Relaxed structures: P63/mmc NbSe2(0001) on Im-3m Nb(111)

7 cells of NbSe2(0001) on 4 of Nb(111), with [41-50] along [10-1]; the film is strained by +1.6% and +1.6% in the plane and −1.1% along its normal. The learned potential PET-MAD placed the film on the substrate, for up to three pairs of terminations. DFT then relaxed up to 6 Å on each side of the interface, with the rest of the substrate held and the rest of the film rigid, and the same atoms of each slab alone.

The interface (66 Nb and 28 Se atoms), relaxed in r2SCAN+rVV10:
94
Lattice="9.3175 0 0 -4.6588 8.0692 0 0 0 35.84" pbc="T T F"
Nb 4.655 0.001 6.848
Nb 9.314 0.001 6.848
Nb 2.326 4.036 6.848
Nb 6.985 4.036 6.848
Nb 2.33 1.345 7.542
Nb 6.989 1.345 7.542
Nb 0 5.38 7.542
Nb 4.659 5.38 7.542
Nb 0.002 2.69 8.352
Nb 4.661 2.69 8.352
Nb -2.328 6.724 8.352
Nb 2.331 6.724 8.352
Nb 4.656 0.001 9.415
Nb 9.315 0.001 9.415
Nb 2.327 4.035 9.415
Nb 6.985 4.035 9.415
Nb 2.326 1.345 10.33
Nb 6.985 1.345 10.33
Nb -0.003 5.38 10.33
Nb 4.655 5.38 10.33
Nb -0.002 2.69 11.289
Nb 4.657 2.69 11.289
Nb -2.331 6.724 11.289
Nb 2.328 6.724 11.289
Nb 0 0 12.233
Nb 4.659 0 12.233
Nb -2.329 4.035 12.233
Nb 2.329 4.035 12.233
Nb 2.299 1.33 13.134
Nb 6.992 1.358 13.127
Nb 4.634 5.418 13.133
Nb -0.01 5.393 13.189
Nb 4.648 2.707 13.959
Nb -0.052 2.724 14.184
Nb 2.301 6.691 14.174
Nb -2.324 6.774 14.186
Nb 9.28 0.021 15.097
Nb 2.239 3.978 15.058
Nb -2.351 4.162 15.06
Nb 0.065 8.045 15.062
Nb 2.306 1.243 16.031
Nb 7.049 1.418 15.994
Nb 4.537 5.46 16.005
Nb -0.015 5.394 16.128
Nb 4.652 2.716 16.651
Nb 2.323 6.611 17.137
Nb -0.13 2.739 17.155
Nb -2.256 6.82 17.182
Nb 2.404 3.546 17.745
Nb 6.521 4.241 17.742
Nb 4.613 8.06 17.743
Nb 5.056 0.336 17.752
Se 7.228 0.352 19.418
Se 1.339 1.637 19.385
Se 4.655 2.704 19.353
Se 5.407 6.106 19.415
Se -1.093 3.817 19.574
Se 1.903 5.229 19.578
Se -0.811 7.123 19.578
Nb 5.254 0.741 21.097
Nb 2.654 3.161 21.085
Nb 6.064 4.199 21.094
Nb -0.663 1.867 21.167
Nb 3.38 6.579 21.168
Nb -2.711 7.731 21.17
Nb -0.001 5.389 21.319
Se 4.654 2.705 22.682
Se 7.263 0.386 22.765
Se 1.347 1.606 22.761
Se -1.35 3.772 22.83
Se 2.073 5.029 22.828
Se 5.365 6.118 22.761
Se -0.723 7.37 22.835
Se 9.296 0 25.814
Se 3.306 1.153 25.814
Se 6.634 2.306 25.814
Se 0.644 3.459 25.814
Se 3.972 4.611 25.814
Se -2.018 5.764 25.814
Se 1.31 6.917 25.814
Nb 5.304 0.77 27.441
Nb -0.686 1.923 27.441
Nb 2.642 3.076 27.441
Nb 5.97 4.228 27.441
Nb -0.02 5.381 27.441
Nb 3.308 6.534 27.441
Nb -2.682 7.687 27.441
Se 3.308 1.151 29.088
Se 6.636 2.304 29.088
Se 0.646 3.457 29.088
Se 3.974 4.609 29.088
Se -2.016 5.762 29.088
Se 1.312 6.915 29.088
Se 4.639 8.068 29.088

The strained slab of P63/mmc NbSe2(0001) alone (14 Nb and 28 Se atoms), relaxed in r2SCAN+rVV10:
42
Lattice="9.3175 0 0 -4.6588 8.0692 0 0 0 23.04" pbc="T T F"
Se 7.328 0.396 6.727
Se 1.338 1.55 6.73
Se 4.664 2.701 6.728
Se -1.323 3.854 6.729
Se 2.005 5.009 6.729
Se 5.332 6.157 6.73
Se -0.659 7.313 6.733
Nb 5.334 0.793 8.388
Nb -0.663 1.94 8.388
Nb 2.666 3.098 8.388
Nb 5.996 4.243 8.388
Nb 0.007 5.398 8.388
Nb 3.335 6.557 8.388
Nb -2.662 7.708 8.388
Se 7.325 0.403 10.027
Se 1.335 1.557 10.025
Se 4.66 2.708 10.026
Se -1.328 3.862 10.025
Se 2.002 5.016 10.025
Se 5.329 6.164 10.024
Se -0.663 7.32 10.022
Se 0.011 0.018 12.982
Se 3.338 1.171 12.982
Se 6.666 2.324 12.982
Se 0.676 3.477 12.982
Se 4.004 4.63 12.982
Se -1.986 5.782 12.982
Se 1.342 6.935 12.982
Nb 5.337 0.788 14.609
Nb -0.653 1.941 14.609
Nb 2.674 3.094 14.609
Nb 6.002 4.247 14.609
Nb 0.012 5.399 14.609
Nb 3.34 6.552 14.609
Nb -2.65 7.705 14.609
Se 0.013 0.016 16.256
Se 3.341 1.169 16.256
Se 6.668 2.322 16.256
Se 0.679 3.475 16.256
Se 4.006 4.627 16.256
Se -1.984 5.78 16.256
Se 1.344 6.933 16.256
